Relaxed structures from a DFT study of Cl substituting for Si at the (111) twin boundary in MnP-type NiSi

They can include metastable forms and reference structures, such as a clean host or a free molecule. Learned potentials proposed many of the starting structures, and made any amorphous part.

A slab (120 Ni and 120 Si atoms), relaxed in r2SCAN with the first 42 atoms held:
240
Lattice="10.3848 6.2326 0 -7.9396 6.2326 0 0 0 37.08" pbc="T T F"
Si -6.46 6.604 17.323
Si -0.352 6.603 17.323
Si 5.756 6.603 17.323
Ni -4.723 5.061 17.432
Ni 1.385 5.062 17.432
Ni 7.494 5.061 17.432
Si -2.501 4.282 17.643
Si 3.607 4.282 17.643
Si 1.776 10.515 17.643
Ni 2.162 2.571 17.686
Si -0.055 3.265 17.675
Ni 0.33 8.804 17.686
Ni 6.438 8.804 17.686
Si -1.886 9.498 17.675
Si 4.222 9.498 17.675
Si -4.05 7.264 17.844
Si 2.059 7.263 17.844
Si 8.167 7.263 17.844
Ni 0.085 1.333 18.978
Ni -0.811 5.036 18.977
Ni 5.298 5.035 18.977
Ni -1.746 7.565 18.978
Ni 4.362 7.565 18.978
Ni 3.466 11.268 18.977
Si -4.04 7.27 20.108
Si 2.068 7.269 20.108
Si 8.176 7.269 20.108
Ni 2.168 2.575 20.275
Si -0.048 3.268 20.272
Si -2.494 4.283 20.309
Si 3.614 4.283 20.309
Ni 0.337 8.808 20.275
Ni 6.445 8.808 20.275
Si -1.879 9.5 20.272
Si 4.229 9.5 20.272
Si 1.783 10.516 20.309
Ni -4.713 5.064 20.511
Ni 1.395 5.064 20.511
Ni 7.504 5.064 20.511
Si -6.449 6.605 20.629
Si -0.341 6.605 20.629
Si 5.767 6.605 20.629
Si 5.475 6.699 5.864
Ni -0.961 1.016 6.464
Ni -2.769 7.229 6.492
Ni 3.401 7.248 6.523
Ni 4.378 4.886 6.791
Ni 2.571 11.185 6.849
Ni -1.703 4.916 6.863
Si 6.601 5.135 7.248
Si 0.478 5.241 7.167
Si -5.625 5.264 7.181
Si -1.783 2.809 7.444
Si 2.505 9.082 7.443
Si 0.717 1.913 7.521
Si 4.33 2.789 7.473
Si -1.086 8.158 7.514
Ni 2.156 3.629 7.6
Ni -3.91 3.695 7.644
Ni 0.349 9.875 7.629
Ni 7.07 7.373 7.706
Si 4.958 8.298 7.665
Ni 1.084 7.368 7.846
Ni -5.073 7.376 7.875
Si 2.747 5.786 8.015
Si 8.856 5.852 8.046
Si -3.343 5.856 8.074
Ni -7.148 6.224 8.824
Ni -1.009 6.219 8.797
Ni 5.048 6.231 8.791
Ni -0.132 3.703 8.907
Ni 5.97 3.701 8.948
Ni 4.145 9.998 8.965
Si 2.094 4.014 9.786
Si -4.003 4.061 9.821
Si 0.271 10.277 9.814
Ni -2.279 2.525 9.85
Ni 3.862 2.529 9.931
Ni 2.015 8.793 9.915
Si -0.005 1.76 10.113
Si -5.473 6.993 10.119
Si 0.643 7.001 10.108
Si 6.729 6.993 10.072
Si -1.813 7.978 10.112
Si 4.261 7.998 10.138
Ni -3.224 6.225 10.34
Ni 2.86 6.218 10.294
Ni 8.967 6.231 10.314
Si -1.504 4.667 10.461
Si 4.583 4.683 10.476
Si 2.755 10.931 10.514
Ni -5.394 5.002 11.297
Ni 0.721 4.995 11.273
Ni 6.819 5.004 11.279
Ni 1.689 2.504 11.531
Ni -0.143 8.74 11.533
Ni 5.967 8.736 11.527
Si -2.164 2.803 12.178
Si 3.949 2.82 12.214
Si 2.114 9.052 12.212
Ni -0.445 1.29 12.438
Ni -2.275 7.53 12.445
Ni 3.832 7.527 12.444
Si -3.675 5.763 12.619
Si 2.432 5.761 12.595
Si 8.542 5.759 12.605
Si -0.031 6.747 12.664
Si -6.137 6.755 12.679
Si 6.081 6.751 12.661
Ni -1.43 4.977 12.771
Ni 4.68 4.991 12.784
Ni 2.856 11.218 12.811
Si 0.275 3.452 13.02
Si -1.551 9.692 13.028
Si 4.561 9.685 13.031
Ni -3.554 3.756 13.732
Ni 2.544 3.764 13.731
Ni 0.715 9.995 13.741
Ni -4.408 7.512 13.994
Ni 1.698 7.507 13.986
Ni 7.805 7.51 13.982
Si -0.323 1.556 14.729
Si -2.154 7.793 14.735
Si 3.953 7.792 14.735
Ni -6.542 6.265 14.985
Ni -0.437 6.266 14.974
Ni 5.67 6.267 14.975
Si -1.843 4.52 15.079
Si 4.262 4.52 15.082
Si 2.431 10.753 15.094
Si -4.306 5.503 15.173
Si 1.796 5.505 15.17
Si 7.905 5.509 15.171
Ni 0.402 3.722 15.303
Ni -1.427 9.956 15.312
Ni 4.681 9.955 15.31
Si 2.115 2.204 15.48
Si 0.284 8.434 15.479
Si 6.393 8.434 15.479
Ni -1.718 2.549 16.216
Ni -3.549 8.782 16.22
Ni 2.558 8.78 16.222
Ni -2.571 6.266 16.497
Ni 3.533 6.266 16.494
Ni 9.644 6.269 16.497
Ni 9.657 6.271 21.447
Ni -2.561 6.27 21.454
Ni 3.545 6.27 21.457
Ni -1.709 2.553 21.735
Ni -3.538 8.784 21.736
Ni 2.572 8.782 21.734
Si 2.124 2.2 22.475
Si 0.299 8.429 22.475
Si 6.402 8.43 22.476
Ni 0.413 3.722 22.64
Ni -1.412 9.953 22.632
Ni 4.694 9.951 22.64
Si -4.301 5.504 22.773
Si 1.81 5.499 22.777
Si 7.916 5.508 22.768
Si -1.833 4.524 22.878
Si 4.276 4.524 22.868
Si 2.444 10.756 22.861
Ni -6.535 6.267 22.977
Ni -0.424 6.264 22.981
Ni 5.684 6.266 22.978
Si -0.314 1.56 23.216
Si -2.14 7.794 23.218
Si 3.965 7.789 23.223
Ni -4.397 7.505 23.961
Ni 1.715 7.494 23.958
Ni 7.813 7.504 23.962
Ni -3.554 3.76 24.213
Ni 2.555 3.763 24.207
Ni 0.724 9.995 24.199
Si 0.296 3.457 24.934
Si -1.534 9.695 24.922
Si 4.573 9.682 24.931
Ni -1.415 4.99 25.19
Ni 4.693 4.99 25.163
Ni 2.856 11.225 25.155
Si -3.659 5.758 25.341
Si 8.541 5.756 25.339
Si -6.109 6.735 25.289
Si -0.008 6.748 25.289
Si 6.091 6.747 25.3
Si 2.457 5.75 25.383
Ni -0.426 1.287 25.499
Ni -2.258 7.529 25.508
Ni 3.843 7.522 25.516
Si -2.153 2.809 25.72
Si 3.971 2.828 25.716
Si 2.129 9.051 25.698
Ni 1.72 2.498 26.413
Ni -0.128 8.747 26.427
Ni 5.963 8.716 26.462
Ni -5.359 4.972 26.66
Ni 0.742 4.98 26.694
Ni 6.839 4.993 26.688
Si 2.778 10.912 27.445
Si -1.497 4.663 27.502
Si 4.562 4.702 27.483
Ni -3.197 6.203 27.608
Ni 9.022 6.208 27.602
Ni 2.804 6.195 27.691
Si 0.05 1.733 27.817
Si 0.62 6.995 27.829
Si -1.788 7.962 27.841
Si -5.459 6.952 27.855
Si 6.781 6.96 27.883
Si 4.277 7.905 27.867
Ni -2.218 2.49 27.976
Ni 3.897 2.483 27.975
Ni 2.055 8.734 27.957
Si 2.193 4.01 28.158
Si -3.933 4.055 28.171
Si 0.332 10.286 28.178
Ni 6.001 3.727 28.938
Ni 4.189 9.971 28.895
Ni -0.104 3.699 29.008
Ni -7.176 6.193 29.218
Ni -1.057 6.201 29.22
Ni 5.109 6.167 29.177
Si -3.185 5.852 30.004
Si 8.988 5.94 29.993
Ni 0.925 7.549 30.003
Si 1.088 5.383 30.1
Ni -5.034 7.321 30.073
Ni 7.129 7.391 30.125
Si -1.801 2.851 30.33
Ni 2.204 3.473 30.288
Ni -3.949 3.606 30.336
Si 4.857 8.186 30.35
Si 2.538 9.054 30.278
Si 0.617 1.907 30.379
Si 4.372 2.765 30.382
Si -1.234 8.224 30.42
Ni 0.365 9.925 30.357
Si -5.51 5.201 30.57
Si 6.698 5.231 30.601

A slab (1 Cl, 120 Ni and 119 Si atoms), relaxed in r2SCAN with the first 42 atoms held:
240
Lattice="10.3848 6.2326 0 -7.9396 6.2326 0 0 0 37.08" pbc="T T F"
Si -6.46 6.604 17.323
Si -0.352 6.603 17.323
Si 5.756 6.603 17.323
Ni -4.723 5.061 17.432
Ni 1.385 5.062 17.432
Ni 7.494 5.061 17.432
Si -2.501 4.282 17.643
Si 3.607 4.282 17.643
Si 1.776 10.515 17.643
Ni 2.162 2.571 17.686
Si -0.055 3.265 17.675
Ni 0.33 8.804 17.686
Ni 6.438 8.804 17.686
Si -1.886 9.498 17.675
Si 4.222 9.498 17.675
Si -4.05 7.264 17.844
Si 2.059 7.263 17.844
Si 8.167 7.263 17.844
Ni 0.085 1.333 18.978
Ni -0.811 5.036 18.977
Ni 5.298 5.035 18.977
Ni -1.746 7.565 18.978
Ni 4.362 7.565 18.978
Ni 3.466 11.268 18.977
Si -4.04 7.27 20.108
Si 2.068 7.269 20.108
Si 8.176 7.269 20.108
Ni 2.168 2.575 20.275
Si -0.048 3.268 20.272
Si -2.494 4.283 20.309
Si 3.614 4.283 20.309
Ni 0.337 8.808 20.275
Ni 6.445 8.808 20.275
Si -1.879 9.5 20.272
Si 4.229 9.5 20.272
Si 1.783 10.516 20.309
Ni -4.713 5.064 20.511
Ni 1.395 5.064 20.511
Ni 7.504 5.064 20.511
Si -6.449 6.605 20.629
Si -0.341 6.605 20.629
Si 5.767 6.605 20.629
Ni -0.961 1 6.498
Ni -2.792 7.233 6.498
Ni 3.316 7.232 6.498
Ni -1.702 4.899 6.86
Ni 4.406 4.899 6.86
Ni 2.574 11.132 6.86
Si -5.632 5.254 7.185
Si 0.477 5.254 7.185
Si 6.585 5.254 7.185
Si 0.716 1.933 7.529
Si -1.793 2.802 7.473
Si 4.315 2.802 7.473
Si -1.116 8.166 7.529
Si 4.992 8.166 7.529
Si 2.484 9.035 7.473
Ni -3.953 3.649 7.609
Ni 2.155 3.649 7.609
Ni 0.324 9.882 7.609
Ni -5.075 7.37 7.869
Ni 1.033 7.37 7.868
Ni 7.141 7.37 7.869
Si -3.357 5.817 8.052
Si 2.751 5.817 8.052
Si 8.859 5.817 8.052
Ni -7.154 6.217 8.806
Ni -1.045 6.217 8.806
Ni 5.063 6.217 8.806
Ni -0.141 3.712 8.914
Ni 5.967 3.712 8.914
Ni 4.136 9.945 8.914
Si -4.02 4.027 9.793
Si 2.089 4.027 9.793
Si 0.257 10.26 9.793
Ni -2.258 2.537 9.916
Ni 3.85 2.537 9.916
Ni 2.019 8.769 9.916
Si 0.001 1.758 10.109
Si -5.479 6.99 10.11
Si 0.629 6.989 10.11
Si 6.737 6.989 10.11
Si -1.83 7.99 10.109
Si 4.278 7.991 10.109
Ni -3.239 6.22 10.315
Ni 2.869 6.22 10.315
Ni 8.977 6.22 10.315
Si -1.516 4.673 10.481
Si 4.593 4.673 10.481
Si 2.761 10.906 10.481
Ni -5.393 4.996 11.281
Ni 0.716 4.996 11.281
Ni 6.824 4.996 11.281
Ni 1.69 2.501 11.529
Ni -0.141 8.734 11.529
Ni 5.967 8.734 11.53
Si -2.16 2.815 12.207
Si 3.948 2.815 12.206
Si 2.116 9.047 12.207
Ni -0.445 1.293 12.439
Ni -2.276 7.525 12.439
Ni 3.832 7.525 12.439
Si -3.676 5.759 12.604
Si 2.432 5.759 12.604
Si 8.541 5.759 12.604
Si -6.138 6.748 12.669
Si -0.029 6.748 12.669
Si 6.079 6.748 12.669
Ni -1.428 4.984 12.791
Ni 4.68 4.984 12.79
Ni 2.849 11.216 12.791
Si 0.28 3.453 13.023
Si -1.551 9.686 13.023
Si 4.557 9.686 13.023
Ni -3.561 3.759 13.736
Ni 2.547 3.759 13.736
Ni 0.716 9.991 13.736
Ni -4.411 7.508 13.989
Ni 1.698 7.507 13.99
Ni 7.806 7.507 13.99
Si -0.323 1.557 14.73
Si -2.155 7.79 14.73
Si 3.954 7.79 14.73
Ni -6.544 6.265 14.98
Ni -0.436 6.265 14.98
Ni 5.672 6.264 14.98
Si -1.845 4.519 15.085
Si 4.263 4.518 15.084
Si 2.432 10.751 15.084
Si -4.31 5.504 15.17
Si 1.798 5.504 15.171
Si 7.906 5.504 15.171
Ni 0.404 3.722 15.307
Ni -1.428 9.954 15.307
Ni 4.681 9.955 15.307
Si 2.116 2.201 15.479
Si 0.284 8.434 15.48
Si 6.392 8.434 15.48
Ni -1.717 2.547 16.219
Ni -3.549 8.78 16.219
Ni 2.56 8.78 16.22
Ni -2.574 6.267 16.495
Ni 3.534 6.267 16.494
Ni 9.643 6.267 16.494
Ni 9.657 6.272 21.448
Ni -2.562 6.27 21.456
Ni 3.545 6.269 21.459
Ni -1.709 2.553 21.735
Ni -3.539 8.783 21.739
Ni 2.572 8.781 21.733
Si 2.129 2.2 22.478
Si 0.3 8.426 22.473
Si 6.403 8.433 22.477
Ni 0.416 3.72 22.638
Ni -1.411 9.951 22.63
Ni 4.694 9.952 22.639
Si -4.301 5.508 22.775
Si 1.815 5.494 22.78
Si 7.916 5.507 22.766
Si -1.833 4.522 22.877
Si 4.277 4.523 22.874
Si 2.444 10.757 22.857
Ni -6.535 6.268 22.978
Ni -0.42 6.26 22.976
Ni 5.685 6.265 22.977
Si -0.314 1.561 23.215
Si -2.138 7.793 23.219
Si 3.967 7.789 23.222
Ni -4.394 7.507 23.968
Ni 1.717 7.492 23.955
Ni 7.81 7.502 23.962
Ni -3.555 3.765 24.217
Ni 2.562 3.759 24.218
Ni 0.722 9.994 24.193
Si 0.298 3.454 24.928
Si -1.54 9.696 24.917
Si 4.568 9.681 24.926
Ni 2.854 11.226 25.148
Ni -1.41 4.986 25.182
Ni 4.687 4.985 25.177
Si 8.538 5.752 25.339
Si -6.111 6.737 25.286
Si -0.006 6.746 25.278
Si 6.085 6.745 25.294
Si 2.457 5.75 25.395
Si -3.647 5.763 25.354
Ni -0.431 1.287 25.496
Ni -2.254 7.531 25.508
Ni 3.841 7.521 25.517
Si -2.152 2.81 25.717
Si 2.128 9.053 25.693
Si 3.972 2.823 25.752
Ni 1.717 2.499 26.417
Ni -0.128 8.75 26.411
Ni 5.961 8.717 26.454
Ni -5.354 4.971 26.649
Ni 0.733 4.979 26.691
Ni 6.831 4.992 26.686
Si 2.781 10.912 27.436
Si -1.512 4.674 27.498
Si 4.555 4.705 27.504
Ni -3.218 6.226 27.644
Ni 9.021 6.209 27.597
Ni 2.786 6.193 27.721
Si 0.04 1.732 27.813
Si -5.468 6.96 27.824
Si 0.607 7.008 27.806
Si -1.793 7.977 27.831
Si 6.78 6.964 27.864
Si 4.273 7.898 27.861
Ni -2.226 2.492 27.97
Ni 3.877 2.516 28.041
Ni 2.053 8.741 27.952
Si -3.939 4.05 28.165
Si 2.162 4.003 28.165
Si 0.329 10.287 28.165
Ni 6.003 3.721 28.949
Ni 4.198 9.963 28.883
Ni -0.12 3.695 29.006
Ni -7.156 6.188 29.203
Ni -1.07 6.212 29.203
Ni 5.127 6.172 29.163
Si 1.025 5.385 30.037
Si -3.173 5.793 30.019
Si 9.012 5.938 29.991
Ni -5.021 7.283 30.044
Ni 0.967 7.539 29.987
Ni 7.141 7.375 30.115
Si -1.789 2.819 30.337
Ni 2.171 3.474 30.322
Ni -3.934 3.582 30.328
Si 4.876 8.172 30.341
Si 2.568 9.043 30.276
Ni 0.407 9.916 30.341
Si 0.622 1.884 30.378
Si -1.154 8.224 30.424
Si -3.461 8.803 30.426
Si -5.507 5.173 30.572
Si 6.729 5.218 30.565
Cl 3.77 4.013 31.938

A slab (120 Ni and 120 Si atoms), relaxed in r2SCAN with the first 42 atoms held:
240
Lattice="10.3848 6.2326 0 -7.9396 6.2326 0 0 0 37.08" pbc="T T F"
Si -6.46 6.604 17.323
Si -0.352 6.603 17.323
Si 5.756 6.603 17.323
Ni -4.723 5.061 17.432
Ni 1.385 5.062 17.432
Ni 7.494 5.061 17.432
Si -2.501 4.282 17.643
Si 3.607 4.282 17.643
Si 1.776 10.515 17.643
Ni 2.162 2.571 17.686
Si -0.055 3.265 17.675
Ni 0.33 8.804 17.686
Ni 6.438 8.804 17.686
Si -1.886 9.498 17.675
Si 4.222 9.498 17.675
Si -4.05 7.264 17.844
Si 2.059 7.263 17.844
Si 8.167 7.263 17.844
Ni 0.085 1.333 18.978
Ni -0.811 5.036 18.977
Ni 5.298 5.035 18.977
Ni -1.746 7.565 18.978
Ni 4.362 7.565 18.978
Ni 3.466 11.268 18.977
Si -4.04 7.27 20.108
Si 2.068 7.269 20.108
Si 8.176 7.269 20.108
Ni 2.168 2.575 20.275
Si -0.048 3.268 20.272
Si -2.494 4.283 20.309
Si 3.614 4.283 20.309
Ni 0.337 8.808 20.275
Ni 6.445 8.808 20.275
Si -1.879 9.5 20.272
Si 4.229 9.5 20.272
Si 1.783 10.516 20.309
Ni -4.713 5.064 20.511
Ni 1.395 5.064 20.511
Ni 7.504 5.064 20.511
Si -6.449 6.605 20.629
Si -0.341 6.605 20.629
Si 5.767 6.605 20.629
Ni -0.962 1 6.497
Ni -2.793 7.233 6.497
Ni 3.315 7.232 6.498
Ni -1.703 4.899 6.86
Ni 4.405 4.899 6.86
Ni 2.573 11.132 6.86
Si -5.632 5.254 7.184
Si 0.476 5.254 7.184
Si 6.584 5.254 7.184
Si 0.715 1.933 7.528
Si -1.793 2.803 7.473
Si 4.315 2.802 7.473
Si -1.116 8.166 7.528
Si 4.992 8.166 7.529
Si 2.483 9.035 7.473
Ni -3.953 3.649 7.609
Ni 2.155 3.649 7.609
Ni 0.323 9.882 7.609
Ni -5.076 7.37 7.868
Ni 1.032 7.37 7.868
Ni 7.14 7.37 7.868
Si -3.358 5.817 8.052
Si 2.751 5.817 8.052
Si 8.859 5.817 8.052
Ni -7.154 6.217 8.806
Ni -1.046 6.217 8.805
Ni 5.062 6.217 8.806
Ni -0.142 3.712 8.914
Ni 5.967 3.712 8.914
Ni 4.135 9.945 8.914
Si -4.02 4.027 9.793
Si 2.088 4.027 9.793
Si 0.257 10.26 9.793
Ni -2.258 2.536 9.916
Ni 3.85 2.536 9.916
Ni 2.018 8.769 9.916
Si 0.001 1.758 10.109
Si -5.479 6.989 10.11
Si 0.629 6.989 10.109
Si 6.737 6.989 10.11
Si -1.831 7.99 10.108
Si 4.277 7.99 10.109
Ni -3.24 6.22 10.314
Ni 2.869 6.22 10.315
Ni 8.976 6.22 10.314
Si -1.516 4.673 10.48
Si 4.592 4.673 10.481
Si 2.76 10.905 10.481
Ni -5.393 4.995 11.281
Ni 0.715 4.995 11.281
Ni 6.823 4.995 11.281
Ni 1.69 2.501 11.529
Ni -0.142 8.733 11.529
Ni 5.966 8.733 11.529
Si -2.161 2.815 12.206
Si 3.947 2.815 12.206
Si 2.116 9.047 12.207
Ni -0.445 1.292 12.439
Ni -2.277 7.525 12.439
Ni 3.832 7.525 12.439
Si -3.676 5.759 12.603
Si 2.432 5.759 12.604
Si 8.54 5.759 12.604
Si -6.138 6.748 12.669
Si -0.03 6.748 12.669
Si 6.079 6.748 12.669
Ni -1.429 4.984 12.79
Ni 4.679 4.984 12.79
Ni 2.848 11.216 12.791
Si 0.28 3.453 13.023
Si -1.552 9.685 13.023
Si 4.557 9.685 13.023
Ni -3.561 3.759 13.736
Ni 2.547 3.759 13.736
Ni 0.716 9.991 13.736
Ni -4.411 7.507 13.989
Ni 1.697 7.507 13.989
Ni 7.806 7.507 13.99
Si -0.323 1.557 14.729
Si -2.155 7.79 14.73
Si 3.953 7.79 14.73
Ni -6.544 6.264 14.98
Ni -0.436 6.264 14.98
Ni 5.671 6.264 14.98
Si -1.845 4.518 15.084
Si 4.263 4.518 15.084
Si 2.431 10.751 15.084
Si -4.31 5.504 15.17
Si 1.798 5.504 15.171
Si 7.906 5.504 15.171
Ni 0.403 3.721 15.307
Ni -1.428 9.954 15.307
Ni 4.68 9.954 15.307
Si 2.116 2.201 15.479
Si 0.284 8.434 15.48
Si 6.392 8.434 15.48
Ni -1.717 2.547 16.219
Ni -3.549 8.78 16.219
Ni 2.559 8.78 16.22
Ni -2.574 6.267 16.494
Ni 3.534 6.267 16.494
Ni 9.642 6.267 16.494
Ni -2.561 6.27 21.457
Ni 3.543 6.269 21.458
Ni 9.655 6.271 21.453
Ni -1.706 2.551 21.738
Ni -3.537 8.781 21.736
Ni 2.569 8.781 21.733
Si 2.128 2.199 22.477
Si 0.296 8.427 22.475
Si 6.405 8.428 22.476
Ni 0.416 3.717 22.647
Ni -1.414 9.952 22.639
Ni 4.696 9.951 22.628
Si -4.3 5.504 22.773
Si 1.811 5.495 22.779
Si 7.917 5.504 22.772
Si -1.83 4.522 22.875
Si 4.274 4.52 22.866
Si 2.444 10.756 22.86
Ni -6.533 6.265 22.976
Ni -0.422 6.261 22.977
Ni 5.685 6.262 22.973
Si -0.314 1.555 23.227
Si -2.14 7.792 23.226
Si 3.969 7.789 23.215
Ni -4.395 7.505 23.963
Ni 1.716 7.493 23.955
Ni 7.816 7.499 23.963
Ni -3.551 3.759 24.209
Ni 2.557 3.758 24.216
Ni 0.727 9.993 24.197
Si 0.299 3.453 24.94
Si -1.534 9.688 24.926
Si 4.568 9.682 24.912
Ni -1.413 4.987 25.184
Ni 4.69 4.977 25.156
Ni 2.855 11.222 25.151
Si -3.654 5.759 25.341
Si -6.115 6.734 25.286
Si -0.005 6.743 25.281
Si 6.09 6.735 25.287
Si 8.544 5.748 25.359
Si 2.46 5.752 25.387
Ni -0.433 1.283 25.521
Ni -2.255 7.529 25.523
Ni 3.848 7.522 25.503
Si -2.149 2.812 25.72
Si 3.966 2.817 25.736
Si 2.131 9.051 25.701
Ni 1.712 2.486 26.43
Ni -0.121 8.74 26.419
Ni 5.973 8.727 26.424
Ni -5.363 4.97 26.645
Ni 0.738 4.981 26.692
Ni 6.832 4.978 26.684
Si -1.501 4.654 27.494
Si 4.567 4.699 27.484
Si 2.764 10.925 27.451
Ni -3.202 6.203 27.619
Ni 2.808 6.205 27.691
Ni 8.994 6.21 27.655
Si 0.043 1.723 27.844
Si 0.625 7.002 27.819
Si 6.753 6.967 27.841
Si 4.28 7.922 27.831
Si -5.47 6.932 27.851
Si -1.791 7.973 27.86
Ni -2.23 2.49 27.984
Ni 3.881 2.475 28.006
Ni 2.045 8.747 27.958
Si 2.191 4.008 28.15
Si -3.952 4.043 28.152
Si 0.296 10.271 28.195
Ni 4.184 9.959 28.886
Ni -0.074 3.709 28.988
Ni 5.975 3.727 28.992
Ni -7.174 6.188 29.241
Ni -1.039 6.178 29.194
Ni 5.087 6.202 29.156
Si -3.167 5.773 29.987
Si 8.97 5.876 30.02
Ni 0.995 7.515 29.995
Si 1.11 5.352 30.104
Ni -5.046 7.247 30.087
Ni 7.164 7.336 30.081
Si -1.737 2.757 30.337
Ni 2.364 3.488 30.319
Ni -3.899 3.556 30.308
Si 4.881 8.169 30.343
Si 2.533 9.088 30.282
Si 0.679 1.943 30.386
Si -1.131 8.175 30.419
Si -3.448 8.693 30.438
Ni 0.353 9.913 30.37
Si -5.5 5.127 30.589
Si 4.274 4.807 30.728
Si 6.619 5.225 30.802
